Relaxed surfaces of Ba4Ir9O27 (P-3m1)

Miller indices refer to the conventional cell with roughly a = 9.2 Å, c = 16.7 Å. A slab's termination, or an adsorbate's site, needn't be the most stable one. Unless it was free, the lattice is the bulk crystal's, which may come from another functional.

A (0001) slab (8 Ba, 18 Ir and 54 O atoms, net moment 1.4 μB), relaxed in r2SCAN:
80
Lattice="9.1904 0 0 -4.5952 7.9591 0 0 0 32.5146" pbc="T T F"
Ba 4.595 2.653 8.299
O 4.598 0.572 9.598
O 1.865 1.08 9.617
O 7.323 1.075 9.617
O 2.791 3.691 9.598
O 6.396 3.696 9.598
O 4.598 5.804 9.617
O -0.004 3.206 9.671
O -1.817 6.36 9.671
O 1.821 6.353 9.671
Ir 1.515 2.649 10.68
Ir -1.527 2.654 10.68
Ir -3.059 5.323 10.68
Ir 3.06 5.31 10.68
Ir 1.544 7.947 10.68
Ir -1.533 7.954 10.68
O 2.809 1.622 11.74
O 6.381 1.622 11.74
O 4.595 4.715 11.74
O -0.002 2.08 11.768
O -1.812 4.265 11.77
O 1.808 4.257 11.77
O -2.793 6.921 11.768
O 2.795 6.917 11.768
O 0.005 7.396 11.77
Ba 0 5.306 13.447
Ba 0 0 13.463
Ba 4.595 2.653 13.47
O 4.595 0.56 15.183
O 1.813 1.047 15.182
O 7.378 1.047 15.182
O 0 3.215 15.185
O 2.783 3.7 15.183
O 6.408 3.699 15.183
O 4.595 5.866 15.182
O -1.811 6.351 15.185
O 1.811 6.352 15.185
Ir 3.063 0 16.257
Ir 6.126 0 16.257
Ir -1.532 2.653 16.257
Ir 1.532 2.654 16.257
Ir -3.063 5.305 16.257
Ir 3.064 5.306 16.257
O 2.784 1.608 17.33
O 6.406 1.607 17.33
O 0 2.093 17.333
O -1.812 4.259 17.331
O 1.813 4.26 17.331
O 4.596 4.744 17.33
O -2.782 6.913 17.333
O 2.782 6.913 17.333
O 0 7.399 17.331
Ba 0 5.306 19.045
Ba 0 0 19.052
Ba 4.595 2.653 19.068
O 4.6 0.563 20.745
O 1.802 1.038 20.746
O 7.391 1.042 20.746
O 2.783 3.694 20.745
O 6.403 3.702 20.745
O 4.593 5.879 20.746
O 0 3.244 20.775
O -1.786 6.337 20.775
O 1.786 6.337 20.775
Ir 3.062 0.005 21.835
Ir 6.139 0.012 21.835
Ir 1.536 2.636 21.835
Ir 7.655 2.649 21.835
Ir 3.069 5.305 21.835
Ir 6.11 5.31 21.835
O 2.778 1.599 22.844
O 6.416 1.606 22.844
O 4.591 4.753 22.844
O 0.003 2.155 22.897
O -1.804 4.268 22.917
O 1.801 4.263 22.917
O -2.731 6.879 22.897
O 2.728 6.884 22.897
O 0.003 7.387 22.917
Ba 0 5.306 24.215

A (0001) slab (8 Ba, 18 Ir and 54 O atoms, net moment 2.9 μB), relaxed in r2SCAN with the first 27 atoms held:
80
Lattice="9.1904 0 0 -4.5952 7.9591 0 0 0 30.8193" pbc="T T F"
Ba 0 0 13.478
Ba 4.595 2.653 13.491
Ba 0 5.306 13.482
O 4.595 0.557 15.2
O 1.815 1.047 15.2
O 7.376 1.048 15.2
O 0 3.212 15.202
O 2.78 3.702 15.2
O 6.411 3.701 15.2
O 4.595 5.864 15.2
O -1.814 6.353 15.202
O 1.813 6.353 15.202
Ir 3.063 0 16.277
Ir 6.126 0 16.277
Ir -1.531 2.652 16.277
Ir 1.532 2.654 16.277
Ir -3.063 5.306 16.277
Ir 3.064 5.307 16.277
O 2.782 1.606 17.351
O 6.408 1.606 17.351
O 0 2.095 17.353
O -1.815 4.257 17.353
O 1.816 4.258 17.353
O 4.596 4.747 17.351
O -2.781 6.912 17.353
O 2.781 6.911 17.353
O -0.001 7.402 17.353
Ba 0 5.306 8.422
Ba 4.595 2.653 8.458
O 4.596 0.482 9.515
O 2.714 3.738 9.515
O 6.475 3.739 9.515
O 1.888 1.091 9.589
O 7.301 1.089 9.589
O -0.002 3.185 9.554
O 4.596 5.778 9.589
O -1.836 6.369 9.554
O 1.838 6.365 9.554
Ir -1.523 2.641 10.667
Ir 1.518 2.639 10.667
Ir -3.069 5.325 10.667
Ir 3.07 5.32 10.667
Ir -1.547 7.958 10.667
Ir 1.551 7.955 10.667
O 2.835 1.636 11.729
O 6.356 1.637 11.729
O -1.75 4.297 11.695
O 1.749 4.295 11.695
O 4.595 4.686 11.729
O 0.001 7.326 11.695
O -0.001 2.069 11.759
O -2.803 6.925 11.759
O 2.804 6.924 11.759
Ba 0 0 19.087
Ba 4.595 2.653 19.087
Ba 0 5.306 19.085
O 4.606 0.563 20.758
O 1.814 1.037 20.758
O 7.386 1.053 20.758
O -0.002 3.217 20.758
O 2.78 3.688 20.758
O 6.399 3.708 20.758
O 4.586 5.87 20.758
O 1.81 6.349 20.758
O -1.809 6.352 20.758
Ir 6.137 0.013 21.86
Ir 1.538 2.638 21.86
Ir -1.526 2.668 21.86
Ir 3.047 5.304 21.86
Ir 6.111 5.309 21.86
Ir -1.521 7.946 21.86
O 2.815 1.615 22.832
O 6.384 1.63 22.832
O 0.006 2.061 22.832
O -1.786 4.278 22.832
O 1.783 4.273 22.832
O 4.586 4.714 22.832
O -2.813 6.924 22.832
O 2.808 6.934 22.832
O 0.003 7.367 22.832
